Relaxed surfaces of Cs3AlBi2 (C2/m)

Miller indices refer to the conventional cell with roughly a = 17.4 Å, b = 6.7 Å, c = 10.8 Å, beta = 115.7°. A slab's termination, or an adsorbate's site, needn't be the most stable one. Unless it was free, the lattice is the bulk crystal's, which may come from another functional.

A (20-1) slab (4 Al, 8 Bi and 12 Cs atoms), relaxed in r2SCAN+rVV10:
24
Lattice="6.6883 0 0 3.3441 10.5405 0 0 0 30.5002" pbc="T T F"
Cs 6.688 1.322 8.095
Cs 6.688 5.735 9.023
Bi 6.688 9.635 9.157
Bi 3.344 3.78 9.489
Cs 3.344 7.603 10.341
Al 3.344 1.402 10.588
Al 6.688 9.098 11.843
Cs 6.688 2.847 12.24
Bi 6.688 6.678 12.865
Bi 3.344 0.868 13.29
Cs 3.344 4.846 13.456
Cs 3.344 9.206 14.268
Cs 6.688 8.546 16.232
Cs 3.344 2.365 17.044
Bi 3.344 6.343 17.21
Bi 6.688 0.533 17.635
Cs 6.688 4.363 18.26
Al 3.344 8.653 18.657
Al 3.344 5.808 19.912
Cs 6.688 10.148 20.159
Bi 3.344 3.431 21.011
Bi 3.344 8.116 21.343
Cs 6.688 1.475 21.477
Cs 6.688 5.889 22.406

A (001) slab (4 Al, 8 Bi and 12 Cs atoms), relaxed in r2SCAN+rVV10:
24
Lattice="6.6883 0 0 -3.3441 8.7193 0 0 0 34.8297" pbc="T T F"
Cs 3.344 4.287 8.334
Cs 3.344 8.682 9.345
Bi 0 5.862 9.453
Bi 3.344 1.586 10.962
Al 0 7.615 11.413
Cs 3.344 5.472 12.527
Cs 0 3.372 12.572
Al 3.344 1.123 13.633
Bi 0 7.143 14.114
Bi 3.344 2.957 15.497
Cs 0 0.19 15.573
Cs 0 4.256 16.914
Cs 0 8.489 17.915
Bi 0 1.068 19.332
Cs 3.344 3.835 19.257
Bi 0 5.601 20.716
Al 0 2.902 21.197
Cs 3.344 0.654 22.258
Cs 3.344 7.273 22.302
Al 0 5.129 23.416
Bi 0 2.439 23.868
Bi 0 6.883 25.377
Cs 3.344 4.062 25.485
Cs 3.344 8.458 26.496

A (10-1) slab (6 Al, 12 Bi and 18 Cs atoms), relaxed in r2SCAN+rVV10:
36
Lattice="6.6883 0 0 0 16.0413 0 0 0 31.628" pbc="T T F"
Cs 3.344 7.1 7.883
Bi 0 9.461 8.261
Cs 3.344 11.89 8.502
Cs 3.344 3.058 9.785
Bi 0 4.993 9.818
Al 0 7.596 10.243
Al 0 10.703 10.662
Bi 0 13.317 11.004
Cs 3.344 15.062 11.681
Cs 3.344 6.545 12.349
Bi 0 8.853 12.705
Cs 3.344 11.042 12.862
Cs 0 0.216 13.59
Bi 3.344 2.443 13.593
Cs 0 4.921 13.743
Cs 0 12.196 14.923
Bi 3.344 14.068 15.4
Al 3.344 0.628 15.656
Al 3.344 3.745 15.972
Bi 3.344 6.347 16.228
Cs 0 8.218 16.705
Cs 0 15.494 17.885
Bi 3.344 1.93 18.035
Cs 0 4.157 18.038
Cs 3.344 9.372 18.766
Bi 0 11.561 18.923
Cs 3.344 13.87 19.279
Cs 3.344 5.353 19.947
Bi 0 7.098 20.624
Al 0 9.711 20.966
Al 0 12.818 21.385
Cs 3.344 1.315 21.843
Bi 0 15.422 21.81
Cs 3.344 8.524 23.127
Bi 0 10.953 23.367
Cs 3.344 13.314 23.745

A (60-5) slab (12 Al, 24 Bi and 36 Cs atoms), relaxed in r2SCAN+rVV10 with the first 36 atoms held:
72
Lattice="6.6883 0 0 3.3441 41.5355 0 0 0 31.1638" pbc="T T F"
Cs 3.344 19.549 12.403
Cs 3.344 7.45 12.502
Bi 6.688 21.468 12.505
Al 6.688 24.085 12.531
Bi 3.344 0.01 12.725
Cs 3.344 39.139 12.749
Bi 3.344 35.329 14.349
Cs 6.688 37.737 14.325
Cs 3.344 3.639 14.448
Al 6.688 11.255 14.542
Cs 6.688 33.075 14.547
Bi 6.688 5.558 14.55
Al 6.688 8.174 14.576
Bi 6.688 13.871 14.568
Cs 3.344 27.89 14.571
Cs 3.344 15.79 14.671
Cs 3.344 23.228 14.794
Bi 6.688 25.635 14.77
Bi 3.344 19.419 16.394
Cs 6.688 21.826 16.37
Cs 6.688 29.264 16.493
Cs 3.344 11.979 16.616
Cs 6.688 17.164 16.592
Bi 3.344 31.183 16.595
Al 3.344 33.799 16.621
Al 3.344 36.88 16.587
Bi 3.344 39.496 16.614
Cs 6.688 41.416 16.716
Cs 3.344 7.318 16.839
Bi 6.688 9.725 16.815
Bi 3.344 3.508 18.439
Cs 6.688 5.916 18.415
Al 3.344 20.969 18.632
Bi 3.344 23.586 18.659
Cs 6.688 37.604 18.661
Cs 6.688 25.505 18.761
Cs 6.688 2.461 8.137
Bi 3.344 -0.001 8.24
Cs 3.344 39.205 8.209
Cs 3.344 28.093 10.194
Cs 3.344 23.336 10.283
Bi 6.688 25.65 10.292
Al 3.344 1.564 10.446
Bi 3.344 4.197 10.403
Bi 6.688 37.328 10.402
Cs 3.344 35.463 10.502
Al 6.688 39.968 10.469
Cs 6.688 6.136 10.664
Cs 3.344 12.099 12.215
Bi 6.688 9.736 12.309
Cs 6.688 2.228 12.537
Al 6.688 27.196 12.502
Bi 6.688 29.828 12.504
Cs 3.344 31.715 12.803
Cs 6.688 13.339 18.361
Cs 6.688 1.29 18.626
Bi 3.344 15.226 18.66
Al 3.344 17.858 18.661
Cs 6.688 32.955 18.949
Bi 3.344 35.318 18.855
Cs 3.344 38.918 20.5
Al 3.344 1.954 20.718
Al 3.344 5.087 20.695
Cs 6.688 9.592 20.661
Bi 3.344 7.726 20.762
Bi 6.688 40.858 20.761
Bi 3.344 19.405 20.872
Cs 6.688 21.718 20.881
Cs 6.688 16.961 20.97
Bi 3.344 3.519 22.923
Cs 6.688 1.057 23.027
Cs 6.688 5.849 22.955
